Relaxed surfaces of La4Y2O9 (C2/m)

Miller indices refer to the conventional cell with roughly a = 14.4 Å, b = 3.7 Å, c = 9.0 Å, beta = 100.0°. A slab's termination, or an adsorbate's site, needn't be the most stable one. Unless it was free, the lattice is the bulk crystal's, which may come from another functional.

A (20-1) slab (8 La, 18 O and 4 Y atoms), relaxed in r2SCAN:
30
Lattice="3.6455 0 0 1.8227 10.4636 0 0 0 26.8202" pbc="T T F"
O 3.645 1.106 8.003
O 3.645 8.415 7.97
Y 1.823 9.428 8.659
La 1.823 2.251 8.777
O 1.823 4.745 8.797
La 3.645 6.222 8.947
O 1.823 7.716 10.121
O 1.823 0.074 10.346
O 3.645 2.802 10.523
O 3.645 5.701 11.366
La 1.823 4.235 11.69
Y 3.645 0.947 11.757
La 3.645 8.149 11.781
O 1.823 9.415 12.705
O 1.823 1.915 12.768
O 1.823 4.638 14.053
O 3.645 7.601 14.115
La 1.823 8.868 15.039
La 1.823 2.318 15.13
Y 3.645 5.605 15.063
O 3.645 0.852 15.454
O 3.645 3.751 16.297
O 1.823 6.479 16.474
O 3.645 9.301 16.699
La 3.645 0.331 17.874
O 1.823 1.808 18.024
La 1.823 4.302 18.043
Y 3.645 7.588 18.161
O 3.645 5.447 18.817
O 1.823 8.602 18.85

A (110) slab (12 La, 27 O and 6 Y atoms), relaxed in r2SCAN:
45
Lattice="7.6053 0 0 -1.7876 8.8861 0 0 0 27.0987" pbc="T T F"
O 4.549 6.766 8.104
O 0.579 8.819 8.731
Y -1.253 7.633 8.822
La 2.671 7.791 9.046
O 1.892 5.74 9.114
La 4.342 4.787 9.574
O 6.061 3.228 10.076
O -1.174 6.089 10.266
O 5.485 8.876 10.335
La 0.555 4.446 10.471
La 2.049 1.159 10.749
O 2.869 3.38 10.809
O 4.215 0.24 11.054
O 3.767 6.219 11.421
Y 6.021 1.584 11.49
Y 5.662 7.192 12.101
O 0.38 2.328 12.244
O -0.089 8.399 12.414
O 1.019 5.335 12.546
La 2.079 7.469 12.809
La 3.475 4.295 13.059
O 5.216 2.671 13.331
O 4.507 8.623 13.549
O 5.586 5.688 13.768
La -0.279 4.064 14.039
La 1.117 0.889 14.29
O 2.177 3.024 14.552
O 1.498 8.846 14.685
O 2.817 6.031 14.855
Y 5.14 1.167 14.997
Y 4.781 6.775 15.608
O 7.035 2.14 15.678
O -1.018 8.119 16.044
O 0.328 4.979 16.29
La 1.148 7.2 16.35
La 2.641 3.913 16.627
O 4.37 2.27 16.832
O 3.529 8.369 16.763
O 4.741 5.131 17.023
La 6.46 3.572 17.525
O 1.304 2.619 17.984
La 0.526 0.568 18.053
Y 4.449 0.725 18.277
O 0.83 8.426 18.368
O 6.253 1.592 18.995

A (401) slab (16 La, 36 O and 8 Y atoms), relaxed in r2SCAN:
60
Lattice="3.6455 0 0 -1.8227 20.9173 0 0 0 27.952" pbc="T T F"
O 0 18.596 8.289
O 0 4.599 8.416
O 0 15.353 8.629
O 1.823 11.45 8.792
La 1.823 17.256 8.864
La 1.823 3.476 9.199
Y 0 10.263 9.19
O 1.823 8.456 9.337
La 1.823 13.846 9.398
Y 0 6.652 9.536
La 0 20.486 9.618
O 0 1.396 9.722
O 1.823 5.579 10.199
O 1.823 19.228 10.379
O 0 13.398 10.87
O 1.823 16.082 11.013
O 0 10.209 11.31
O 1.823 3.026 11.646
O 0 7.138 11.681
Y 0 1.725 12.043
La 1.823 8.812 12.075
O 1.823 0.008 12.218
La 0 15.511 12.327
La 1.823 5.373 12.545
Y 1.823 19.035 12.558
La 0 12.08 12.873
O 0 17.857 13.045
O 1.823 13.76 13.256
O 1.823 10.697 13.677
O 0 4.92 13.899
O 1.823 7.491 14.053
O 0 1.715 14.275
O 1.823 19.569 14.696
O 0 15.472 14.907
La 1.823 0.332 15.079
La 0 7.039 15.407
Y 1.823 14.294 15.394
La 0 17.818 15.625
O 0 12.404 15.734
La 0 3.6 15.877
Y 1.823 10.686 15.909
O 1.823 5.274 16.271
O 0 9.386 16.306
O 1.823 2.203 16.642
O 1.823 17.247 16.939
O 0 19.931 17.082
O 1.823 14.101 17.573
O 0 6.833 17.753
O 1.823 11.016 18.23
La 0 12.843 18.334
Y 1.823 5.759 18.416
O 0 3.955 18.615
La 1.823 19.483 18.554
Y 1.823 2.149 18.762
La 0 8.936 18.753
La 1.823 16.074 19.088
O 0 0.961 19.16
O 0 17.977 19.323
O 1.823 7.812 19.536
O 0 14.733 19.663

A (31-3) slab (20 La, 45 O and 10 Y atoms), relaxed in r2SCAN:
75
Lattice="9.188 0 0 1.1996 11.7452 0 0 0 25.742" pbc="T T F"
O 2.939 2.984 8.104
La 4.107 1.022 8.193
O 3.144 6.585 8.234
La 4.66 8.305 8.434
Y 4.261 4.693 8.454
O 9.24 6.949 8.479
O 7.184 11.418 8.506
O 5.951 6.143 8.568
O 5.808 2.829 8.72
O 8.949 2.766 8.719
La 8.596 9.119 8.705
La 8.064 4.902 8.768
O 4.258 10.617 8.813
O 10.003 10.961 8.819
Y 7.642 1.067 9.016
O 6.575 8.711 9.891
Y 1.766 6.81 9.967
La 1.645 2.852 10.086
O 0.668 4.966 10.391
La 2.485 10.479 10.39
O 3.868 1.375 10.527
O 3.652 8.12 10.529
O 3.922 4.694 10.62
O 9.887 8.702 10.597
La 6.322 10.871 10.87
O 6.801 1.078 11.027
Y 5.527 2.924 11.011
O 7.042 4.605 10.951
La 5.874 6.645 11.05
O 0.846 0.871 11.214
O 4.44 10.636 12.185
La 8.85 4.822 12.562
O 7.635 6.94 12.622
O 1.629 3.351 12.672
Y 9.177 8.568 12.744
O 7.791 10.375 12.692
La 8.319 0.54 12.812
La 2.858 1.146 12.93
O 1.594 6.716 12.871
O 4.586 3.057 13.05
Y 3.2 4.863 12.998
O 4.742 6.492 13.12
O 1.56 10.081 13.07
La 3.527 8.61 13.18
O 7.937 2.796 13.557
O 1.143 0.815 14.528
O 4.377 0.609 14.715
La 6.503 6.786 14.692
Y 6.85 10.507 14.731
O 5.334 8.827 14.791
La 6.055 2.56 14.872
O 2.49 4.729 15.145
O 8.455 8.737 15.122
O 7.309 0.312 15.215
O 8.725 5.312 15.213
La 0.704 2.953 15.352
O 2.521 8.466 15.351
La 1.544 10.579 15.656
Y 1.423 6.622 15.775
O 5.802 4.72 15.851
Y 3.535 0.62 16.726
O 2.373 2.471 16.923
O 8.119 2.815 16.929
La 3.781 4.312 17.037
La 4.312 8.53 16.974
O 6.569 10.602 17.022
O 3.428 10.665 17.023
O 5.193 2.014 17.236
O 6.426 7.289 17.174
La 7.717 5.126 17.308
O 3.137 6.482 17.263
Y 8.116 8.739 17.288
La 7.07 0.664 17.549
O 9.233 6.846 17.508
O 9.438 10.448 17.638
